Relaxed structures from a DFT study of Ir on Ga's site in InGaAs2 (P-4m2)

They can include metastable forms and reference structures, such as a clean host or a free molecule. Learned potentials proposed many of the starting structures, and made any amorphous part.

A periodic cell (As108Ga53In54Ir, charge +1, net moment 1 μB), relaxed in HSE06:
216
Lattice="12.459 -12.459 0 12.459 12.459 0 0 0 17.7673" pbc="T T T"
In 8.31 -8.302 0.002
In 12.488 -8.294 0.03
In 16.583 -8.295 0.03
In 0.023 -0.01 0.023
In 4.13 -0.01 0.023
In 8.301 0 0.002
In 20.769 0 0.002
In 8.302 4.157 0.002
As 8.305 -6.225 1.592
As 12.455 -6.207 1.596
As 16.615 -6.207 1.596
As 4.158 -2.099 1.589
As 8.307 -2.077 1.592
As 12.458 -2.07 1.593
As 16.613 -2.07 1.593
As 20.764 -2.077 1.592
As 8.274 2.079 1.595
As 12.448 2.078 1.595
As 16.623 2.078 1.595
As 20.797 2.079 1.595
As 8.307 6.234 1.592
As 12.458 6.225 1.591
As 16.613 6.225 1.591
As 12.453 10.36 1.589
As 12.571 -10.389 1.681
As 4.041 2.07 1.681
Ga 14.535 -6.154 2.941
Ga 14.535 10.299 2.927
Ga 10.395 -10.384 3.005
Ga 10.376 -6.218 2.958
Ga 18.694 -6.218 2.958
Ga 6.234 -2.094 2.956
Ga 10.382 -2.078 2.959
Ga 14.535 -2.058 2.956
Ga 18.689 -2.078 2.959
Ir 2.076 2.074 3.041
Ga 6.217 2.074 3.005
Ga 10.367 2.073 2.968
Ga 14.535 2.074 2.963
Ga 18.704 2.073 2.968
Ga 10.383 6.225 2.958
Ga 14.535 6.207 2.953
Ga 18.688 6.225 2.958
Ga 10.378 10.365 2.956
As 14.535 -8.301 4.222
As 2.077 -0.009 4.203
As 10.382 -8.295 4.33
As 6.232 -4.161 4.329
As 10.381 -4.149 4.331
As 14.535 -4.117 4.34
As 18.69 -4.149 4.331
As 6.231 -0.016 4.328
As 10.378 -0.002 4.328
As 14.535 0.007 4.331
As 18.693 -0.002 4.328
As 22.84 -0.016 4.328
As 14.535 4.144 4.33
As 6.23 4.164 4.33
As 10.378 4.152 4.327
As 18.693 4.152 4.327
As 10.38 8.298 4.329
As 14.535 8.269 4.337
In 12.465 -12.448 5.899
In 8.301 -8.301 5.932
In 12.464 -8.302 5.905
In 16.607 -8.303 5.905
In 8.306 -4.151 5.924
In 12.455 -4.139 5.925
In 16.616 -4.139 5.925
In 4.147 0.011 5.899
In 8.311 0 5.932
In 12.457 0.006 5.924
In 16.614 0.006 5.924
In 20.76 0 5.932
In 8.31 4.158 5.932
In 12.457 4.153 5.923
In 16.614 4.153 5.923
In 8.306 8.308 5.924
In 12.454 8.297 5.921
In 16.616 8.297 5.921
As 12.471 -10.379 7.496
As 8.308 -6.225 7.52
As 12.47 -6.225 7.505
As 16.601 -6.225 7.505
As 4.139 -2.072 7.498
As 8.305 -2.077 7.519
As 12.456 -2.068 7.522
As 16.614 -2.068 7.522
As 20.766 -2.077 7.519
As 4.14 2.08 7.496
As 8.304 2.079 7.517
As 12.457 2.08 7.519
As 16.614 2.08 7.519
As 20.767 2.079 7.517
As 8.304 6.234 7.52
As 12.456 6.228 7.52
As 16.614 6.228 7.52
As 12.472 10.387 7.498
Ga 10.387 -10.384 8.874
Ga 6.231 -6.232 8.888
Ga 10.387 -6.236 8.879
Ga 14.535 -6.23 8.884
Ga 2.076 -2.078 8.882
Ga 6.226 -2.069 8.875
Ga 10.381 -2.077 8.889
Ga 14.535 -2.076 8.886
Ga 18.689 -2.077 8.889
Ga 22.845 -2.069 8.875
Ga 2.076 2.074 8.88
Ga 6.225 2.075 8.874
Ga 10.381 2.075 8.888
Ga 14.535 2.075 8.885
Ga 18.689 2.075 8.888
Ga 6.225 6.223 8.879
Ga 10.381 6.227 8.887
Ga 14.535 6.226 8.885
As 10.39 -8.31 10.245
As 14.535 -8.309 10.246
As 10.383 -4.158 10.25
As 18.688 -4.158 10.25
As 6.225 -4.149 10.247
As 2.076 0 10.246
As 6.222 0.003 10.245
As 22.849 0.003 10.245
As 6.222 4.148 10.245
As 10.387 8.31 10.247
As 14.535 8.306 10.25
As 14.535 -4.154 10.251
As 10.378 0 10.255
As 14.535 0 10.253
As 18.693 0 10.255
As 10.378 4.151 10.255
As 14.535 4.151 10.252
As 18.693 4.151 10.255
In 8.314 -8.308 11.843
In 12.462 -8.306 11.843
In 16.608 -8.306 11.843
In 4.152 -4.152 11.846
In 8.305 -4.151 11.846
In 12.458 -4.149 11.846
In 16.612 -4.149 11.846
In 0.004 0.003 11.844
In 4.149 0.003 11.844
In 8.298 0.004 11.844
In 12.458 0.004 11.845
In 16.613 0.004 11.845
In 20.773 0.004 11.844
In 8.297 4.151 11.843
In 12.458 4.153 11.845
In 16.613 4.153 11.845
In 8.307 8.308 11.846
In 12.459 8.307 11.846
As 12.463 -10.381 13.44
As 8.318 -6.235 13.442
As 12.463 -6.23 13.438
As 16.608 -6.23 13.438
As 4.15 -2.073 13.438
As 8.296 -2.071 13.441
As 12.456 -2.072 13.439
As 16.614 -2.072 13.439
As 20.775 -2.071 13.441
As 4.149 2.078 13.44
As 8.294 2.078 13.445
As 12.456 2.079 13.441
As 16.615 2.079 13.441
As 20.776 2.078 13.445
As 8.294 6.224 13.442
As 12.456 6.229 13.438
As 16.615 6.229 13.438
As 12.462 10.386 13.438
Ga 10.394 -10.386 14.813
Ga 6.236 -6.237 14.801
Ga 10.398 -6.235 14.815
Ga 14.535 -6.225 14.805
Ga 18.673 -6.235 14.815
Ga 6.219 -2.076 14.812
Ga 10.377 -2.075 14.801
Ga 14.535 -2.074 14.803
Ga 18.694 -2.075 14.801
Ga 2.076 2.071 14.807
Ga 6.218 2.073 14.813
Ga 10.376 2.074 14.804
Ga 14.535 2.074 14.805
Ga 18.694 2.074 14.804
Ga 10.376 6.222 14.801
Ga 14.535 6.221 14.801
Ga 10.393 10.383 14.812
Ga 14.535 10.373 14.803
As 10.401 -8.319 16.198
As 14.535 -8.31 16.176
As 6.234 -4.159 16.166
As 10.379 -4.152 16.169
As 14.535 -4.15 16.17
As 18.692 -4.152 16.169
As 2.076 -0.004 16.175
As 6.214 0.007 16.193
As 10.376 0 16.174
As 14.535 0 16.174
As 18.695 0 16.174
As 22.857 0.007 16.193
As 6.211 4.14 16.198
As 10.376 4.149 16.174
As 14.535 4.149 16.174
As 18.695 4.149 16.174
As 10.378 8.3 16.166
As 14.535 8.298 16.168
In 8.305 -4.151 17.763
In 12.456 -4.136 17.755
In 16.615 -4.136 17.755
In 12.455 0.005 17.764
In 16.615 0.005 17.764
In 12.456 4.15 17.764
In 16.615 4.15 17.763
In 8.307 8.308 17.763
In 12.455 8.289 17.751
In 16.616 8.289 17.751
